Relaxed point defects in Sc3CuSiS7 (P63)

Each is one defect in a periodic cell, named by the atoms that it adds and removes. Nearby atoms may have rearranged, and its site needn't be the most stable one. Unless it was free, the lattice is the bulk crystal's, which may come from another functional.

Si in place of one S atom (Cu6S41Sc18Si7, charge -2), relaxed in r2SCAN:
72
Lattice="9.3596 0 -5.7929 -4.6798 8.1057 -5.7929 4.6798 8.1057 5.7929" pbc="T T T"
Cu 4.698 8.132 -10.925
Sc 4.813 5.257 -8.586
S 2.847 7.004 -8.276
S 6.596 7.097 -8.227
S 4.677 10.294 -8.102
Cu 4.687 8.136 -8.016
S 0.084 9 -7.278
S 6.391 3.518 -7.238
S 7.76 11.903 -7.178
Sc 9.007 3.004 -5.876
Sc 2.168 6.592 -5.866
Sc 7.296 6.709 -5.753
Sc -2.106 6.743 -5.669
Sc 4.555 11.045 -5.694
Sc 6.903 14.568 -5.72
S 7.427 0.94 -5.417
S 4.668 5.969 -5.446
S -2.797 9.223 -5.39
S 6.512 9.248 -5.257
S 9.443 14.045 -5.252
S 2.78 9.177 -5.22
Cu 4.669 8.111 -5.083
S 1.647 4.418 -4.339
S 9.509 7.216 -4.313
S 0.107 7.355 -4.322
S 4.601 2.668 -4.2
Si 7.395 4.376 -4.248
S 6.274 12.438 -4.237
S 2.956 12.623 -4.247
S 0.019 10.822 -4.144
S 9.351 10.798 -4.146
Si 9.262 5.28 -3.365
Si 0.034 5.435 -3.422
Si 4.663 13.515 -3.36
Sc 6.867 1.769 -3.074
Sc 4.975 5.132 -3.056
Sc -2.22 9.848 -2.981
Sc 11.392 9.356 -2.89
Sc 7.113 9.714 -2.859
Sc 2.496 1.542 -2.78
Sc 2.07 9.402 -2.789
Sc 0.197 13.272 -2.827
S 2.836 6.963 -2.367
S 6.618 7.12 -2.415
S 4.613 10.258 -2.29
Cu 4.685 8.079 -2.148
S 6.436 3.727 -1.362
S 3.135 3.792 -1.45
S -0.18 8.916 -1.437
S 9.223 8.863 -1.43
S 1.706 11.656 -1.371
S 7.743 11.842 -1.421
S -0.007 5.407 -1.28
S 9.446 5.41 -1.186
S 4.669 13.519 -1.23
Si 4.745 2.773 -0.504
Si -0.023 10.801 -0.483
Si 9.343 10.782 -0.538
Sc 2.228 6.356 0.045
Sc 7.328 6.685 -0.009
Sc 4.565 10.972 0.164
S 2.743 9.09 0.483
S 4.758 5.915 0.561
S 6.53 9.184 0.561
Cu 4.661 8.076 0.693
S 1.549 4.233 1.47
S 9.424 7.294 1.481
S 2.999 12.635 1.506
S 4.61 10.263 3.27
S 2.867 6.926 3.405
S 6.614 7.077 3.475
Cu 4.692 8.1 3.537

Si in place of one S atom (Cu6S41Sc18Si7, charge -1, atomic moments summing to 0.5 μB), loosely relaxed in r2SCAN:
72
Lattice="9.3596 0 -5.7929 -4.6798 8.1057 -5.7929 4.6798 8.1057 5.7929" pbc="T T T"
Cu 4.7 8.086 -10.906
Sc 4.836 5.236 -8.559
S 2.841 7.024 -8.237
S 6.606 7.111 -8.203
S 4.652 10.298 -8.159
Cu 4.698 8.138 -8.007
S 6.395 3.54 -7.169
S 0.031 8.951 -7.245
S 7.777 11.923 -7.185
Sc 9.124 2.876 -5.793
Sc 2.15 6.61 -5.818
Sc 6.924 14.514 -5.783
Sc -2.095 6.72 -5.692
Sc 7.251 6.815 -5.738
Sc 4.513 11.08 -5.746
S 7.431 0.896 -5.44
S 4.68 5.991 -5.433
S -2.82 9.226 -5.371
S 6.497 9.277 -5.283
S 2.764 9.189 -5.231
S 9.45 14.017 -5.227
Cu 4.655 8.138 -5.08
S 1.631 4.42 -4.317
S 9.475 7.215 -4.33
S 0.078 7.34 -4.29
S 6.265 12.428 -4.256
S 2.949 12.665 -4.281
S 4.616 2.662 -4.183
Si 7.378 4.291 -4.158
S 0.037 10.829 -4.173
S 9.361 10.799 -4.131
Si 9.298 5.287 -3.385
Si 0.013 5.418 -3.376
Si 4.668 13.523 -3.372
Sc 6.808 1.519 -3.06
Sc 4.936 5.159 -3.047
Sc -2.217 9.858 -2.965
Sc 7.111 9.743 -2.872
Sc 0.22 13.266 -2.887
Sc 2.49 1.553 -2.791
Sc 2.067 9.423 -2.797
Sc 11.425 9.39 -2.85
S 2.829 6.975 -2.383
S 6.613 7.129 -2.441
S 4.602 10.27 -2.307
Cu 4.682 8.091 -2.162
S 6.469 3.657 -1.466
S 3.142 3.787 -1.452
S -0.175 8.935 -1.426
S 9.215 8.871 -1.436
S 1.717 11.672 -1.375
S 7.739 11.855 -1.408
S -0.023 5.385 -1.227
S 9.426 5.414 -1.217
S 4.673 13.521 -1.235
Si 4.755 2.756 -0.535
Si -0.009 10.823 -0.472
Si 9.331 10.781 -0.521
Sc 2.23 6.399 0.037
Sc 7.339 6.769 -0.02
Sc 4.549 10.999 0.135
S 4.784 5.924 0.496
S 2.746 9.1 0.509
S 6.522 9.219 0.554
Cu 4.667 8.085 0.683
S 1.597 4.256 1.478
S 9.472 7.303 1.468
S 2.985 12.626 1.528
S 4.619 10.264 3.328
S 2.871 6.924 3.353
S 6.617 7.081 3.455
Cu 4.693 8.094 3.543

Si in place of one Cu atom (Cu5S42Sc18Si7, charge +3), relaxed in r2SCAN:
72
Lattice="9.3596 0 -5.7929 -4.6798 8.1057 -5.7929 4.6798 8.1057 5.7929" pbc="T T T"
Si 4.678 8.105 -10.113
Sc 5.011 5.08 -8.515
Sc 1.894 9.327 -8.511
Sc 7.134 9.918 -8.521
S 2.861 6.909 -8.139
S 6.636 7.114 -8.143
S 4.554 10.286 -8.139
Cu 4.689 8.105 -7.793
S 6.502 3.367 -7.166
S -0.339 8.895 -7.165
S 7.869 12.057 -7.163
Sc 9.101 3.122 -5.92
Sc -1.847 6.767 -5.921
Sc 6.783 14.42 -5.922
Sc 2.282 6.426 -5.668
Sc 7.33 6.875 -5.672
Sc 4.415 11.02 -5.673
S 4.819 5.925 -5.343
S 2.717 9.075 -5.343
S 6.489 9.316 -5.346
S 7.633 0.93 -5.106
Cu 4.675 8.104 -5.139
S -3.018 9.135 -5.109
S 9.422 14.253 -5.106
S 1.54 4.264 -4.335
S 7.632 4.58 -4.313
S 0.144 7.313 -4.31
S 9.578 7.307 -4.336
S 6.26 12.429 -4.311
S 2.924 12.748 -4.332
S 4.706 2.672 -4.139
S -0.041 10.8 -4.14
S 9.365 10.843 -4.139
Si -0.018 5.39 -3.424
Si 9.378 5.396 -3.425
Si 4.679 13.534 -3.423
Sc 2.376 1.74 -3.022
Sc 11.35 9.297 -3.019
Sc 0.313 13.288 -3.018
Sc 4.901 5.174 -2.873
Sc 2.028 9.382 -2.871
Sc 7.109 9.763 -2.871
S 2.867 6.918 -2.511
S 6.622 7.129 -2.512
S 4.556 10.274 -2.511
Cu 4.682 8.106 -2.308
S 6.341 3.482 -1.398
S 3.001 3.787 -1.402
S 9.266 8.809 -1.398
S -0.157 8.979 -1.399
S 1.773 11.718 -1.4
S 7.851 11.852 -1.396
S 9.312 5.35 -1.285
S -0.021 5.469 -1.285
S 4.752 13.498 -1.284
Si 4.584 2.716 -0.478
Si 9.395 10.718 -0.476
Si 0.055 10.882 -0.476
Sc 2.289 6.375 -0.063
Sc 7.375 6.904 -0.06
Sc 4.375 11.042 -0.064
S 4.816 5.944 0.356
S 2.739 9.069 0.357
S 6.477 9.301 0.353
Cu 4.675 8.103 0.614
S 1.574 4.266 1.466
S 9.559 7.338 1.464
S 2.909 12.713 1.461
S 2.884 6.924 3.333
S 6.607 7.137 3.33
S 4.557 10.261 3.335
Cu 4.683 8.109 3.555

Si in place of one Cu atom (Cu5S42Sc18Si7, charge +2, atomic moments summing to 0.7 μB), relaxed in r2SCAN:
72
Lattice="9.3596 0 -5.7929 -4.6798 8.1057 -5.7929 4.6798 8.1057 5.7929" pbc="T T T"
Si 4.677 8.102 -10.23
Sc 4.985 5.14 -8.56
Sc 1.959 9.318 -8.556
Sc 7.1 9.864 -8.565
S 2.836 6.909 -8.078
S 6.643 7.099 -8.086
S 4.569 10.303 -8.085
Cu 4.685 8.105 -7.912
S 6.49 3.415 -7.185
S -0.289 8.881 -7.185
S 7.837 12.023 -7.185
Sc 9.081 3.11 -5.931
Sc -1.848 6.789 -5.932
Sc 6.801 14.414 -5.933
Sc 7.309 6.859 -5.653
Sc 4.436 11.012 -5.66
Sc 2.28 6.449 -5.648
S 4.803 5.923 -5.281
S 2.724 9.088 -5.283
S 6.501 9.303 -5.284
S 7.602 0.93 -5.214
Cu 4.676 8.105 -5.151
S -3.001 9.158 -5.214
S 9.433 14.223 -5.214
S 1.534 4.275 -4.325
S 7.626 4.563 -4.297
S 0.132 7.324 -4.295
S 9.568 7.298 -4.325
S 6.274 12.432 -4.299
S 2.935 12.745 -4.322
S 4.715 2.67 -4.142
S -0.047 10.792 -4.144
S 9.363 10.851 -4.142
Si -0.027 5.402 -3.413
Si 9.372 5.384 -3.415
Si 4.692 13.534 -3.414
Sc 2.393 1.732 -3.01
Sc 11.349 9.315 -3.005
Sc 0.302 13.279 -3.007
Sc 4.906 5.176 -2.838
Sc 2.028 9.384 -2.841
Sc 7.109 9.766 -2.838
S 2.863 6.921 -2.471
S 6.623 7.125 -2.471
S 4.562 10.279 -2.469
Cu 4.682 8.108 -2.289
S 6.357 3.47 -1.395
S 3.019 3.773 -1.402
S 9.268 8.832 -1.398
S -0.171 8.971 -1.397
S 1.756 11.709 -1.398
S 7.853 11.872 -1.394
S 9.316 5.368 -1.276
S -0.008 5.458 -1.274
S 4.734 13.492 -1.276
Si 4.605 2.696 -0.483
Si 9.401 10.746 -0.481
Si 0.03 10.873 -0.481
Sc 2.282 6.374 -0.036
Sc 7.378 6.9 -0.033
Sc 4.374 11.049 -0.038
S 4.815 5.938 0.369
S 2.734 9.071 0.373
S 6.481 9.303 0.368
Cu 4.675 8.103 0.609
S 1.562 4.253 1.463
S 9.575 7.334 1.462
S 2.902 12.731 1.461
S 2.884 6.918 3.309
S 6.613 7.142 3.306
S 4.551 10.264 3.311
Cu 4.683 8.109 3.51

Si in place of one Sc atom (Cu6S42Sc17Si7, charge +1), loosely relaxed in r2SCAN:
72
Lattice="9.3596 0 -5.7929 -4.6798 8.1057 -5.7929 4.6798 8.1057 5.7929" pbc="T T T"
Cu 4.674 8.19 -10.924
Sc 4.775 5.321 -8.657
S 6.587 7.084 -8.208
S 4.593 10.309 -8.155
S 2.874 7.005 -8.141
Cu 4.715 8.157 -7.971
S 6.285 3.504 -7.292
S -0.061 8.902 -7.222
S 7.807 11.932 -7.21
Si 8.233 3.285 -6.287
Sc 6.94 14.186 -5.941
Sc 7.335 6.96 -5.776
Sc 2.261 6.436 -5.722
Sc -2.013 6.796 -5.742
Sc 4.406 11.018 -5.733
S -2.712 9.14 -5.354
S 7.618 1.374 -5.323
S 4.793 5.929 -5.279
S 6.468 9.303 -5.303
S 9.414 14.114 -5.282
S 2.749 9.082 -5.242
Cu 4.679 8.09 -5.064
S 7.678 4.6 -4.446
S 1.588 4.274 -4.268
S 0.169 7.269 -4.25
S 9.602 7.276 -4.324
S 6.281 12.327 -4.252
S 2.994 12.78 -4.305
S 4.677 2.701 -4.1
S 0.055 10.802 -4.147
S 9.337 10.807 -4.145
Si 9.482 5.325 -3.463
Si -0.028 5.333 -3.426
Si 4.756 13.543 -3.394
Sc 11.274 9.244 -2.98
Sc -2.272 9.854 -3.014
Sc 6.788 1.38 -2.877
Sc 7.073 9.8 -2.901
Sc 0.291 13.262 -2.92
Sc 4.857 5.188 -2.833
Sc 2.006 9.331 -2.825
Sc 2.421 1.647 -2.681
S 6.623 7.09 -2.447
S 4.563 10.235 -2.395
S 2.851 6.895 -2.345
S -0.203 2.215 -2.241
Cu 4.692 8.072 -2.161
S 6.448 3.557 -1.399
S 3.124 3.801 -1.351
S -0.227 8.897 -1.416
S 9.151 8.861 -1.38
S 1.734 11.608 -1.402
S 7.761 11.891 -1.375
S 9.331 5.348 -1.325
S 4.722 13.53 -1.26
S -0.132 5.286 -1.243
Si 4.727 2.695 -0.491
Si -0.006 10.799 -0.482
Si 9.264 10.752 -0.416
Sc 7.447 6.93 -0.011
Sc 4.484 11.046 -0.002
Sc 2.394 6.334 0.106
S 4.889 5.956 0.47
S 2.779 9.092 0.465
S 6.516 9.289 0.631
Cu 4.7 8.109 0.76
S 9.726 7.295 1.387
S 1.689 4.244 1.485
S 2.939 12.626 1.452
S 2.906 6.926 3.347
S 6.609 7.132 3.411
Cu 4.681 8.146 3.698

Si in place of one Sc atom (Cu6S42Sc17Si7, charge +2, atomic moments summing to 0.8 μB), loosely relaxed in r2SCAN:
72
Lattice="9.3596 0 -5.7929 -4.6798 8.1057 -5.7929 4.6798 8.1057 5.7929" pbc="T T T"
Cu 4.66 8.167 -10.887
S 6.591 7.075 -8.204
S 2.888 7.006 -8.148
S 4.586 10.3 -8.149
Cu 4.732 8.153 -7.928
S 6.291 3.484 -7.292
S -0.11 8.891 -7.193
S 7.806 11.938 -7.192
Si 8.243 3.316 -6.303
Sc 6.898 14.164 -5.965
Sc -1.949 6.791 -5.786
Sc 7.345 6.965 -5.774
Sc 2.266 6.423 -5.727
Sc 4.405 11.015 -5.72
S 7.654 1.398 -5.294
S 4.809 5.922 -5.277
S -2.744 9.134 -5.335
S 6.457 9.303 -5.295
S 9.435 14.111 -5.3
S 2.751 9.075 -5.249
Cu 4.675 8.076 -5.038
S 7.692 4.595 -4.453
S 1.58 4.277 -4.274
S 9.607 7.28 -4.322
S 2.997 12.781 -4.31
S 0.176 7.282 -4.245
S 6.297 12.333 -4.244
S 4.693 2.695 -4.102
S 0.043 10.795 -4.146
S 9.334 10.812 -4.141
Si 9.496 5.327 -3.467
Si -0.03 5.342 -3.427
Si 4.761 13.546 -3.402
Sc 11.257 9.236 -3
Sc -2.261 9.87 -2.97
Sc 7.067 9.804 -2.895
Sc 0.284 13.266 -2.925
Sc 9.462 13.405 -2.865
Sc 6.775 1.37 -2.848
Sc 4.852 5.188 -2.831
Sc 2.003 9.324 -2.827
Sc 2.418 1.668 -2.717
S 6.62 7.085 -2.45
S 2.851 6.89 -2.351
S 4.554 10.234 -2.406
S -0.204 2.224 -2.242
Cu 4.689 8.073 -2.158
S 6.435 3.541 -1.398
S 3.107 3.797 -1.352
S -0.234 8.897 -1.409
S 9.152 8.855 -1.378
S 1.727 11.609 -1.413
S 7.762 11.895 -1.373
S 9.316 5.335 -1.331
S 4.735 13.529 -1.268
S -0.129 5.299 -1.246
Si 4.707 2.698 -0.486
Si -0.004 10.798 -0.476
Si 9.259 10.745 -0.417
Sc 7.446 6.935 -0.015
Sc 4.478 11.052 -0.014
Sc 2.397 6.344 0.103
S 4.895 5.961 0.462
S 2.774 9.089 0.452
S 6.511 9.297 0.611
Cu 4.698 8.115 0.755
S 9.736 7.299 1.383
S 2.934 12.644 1.438
S 1.716 4.252 1.502
S 2.909 6.93 3.351
S 6.606 7.145 3.395
Cu 4.681 8.159 3.688
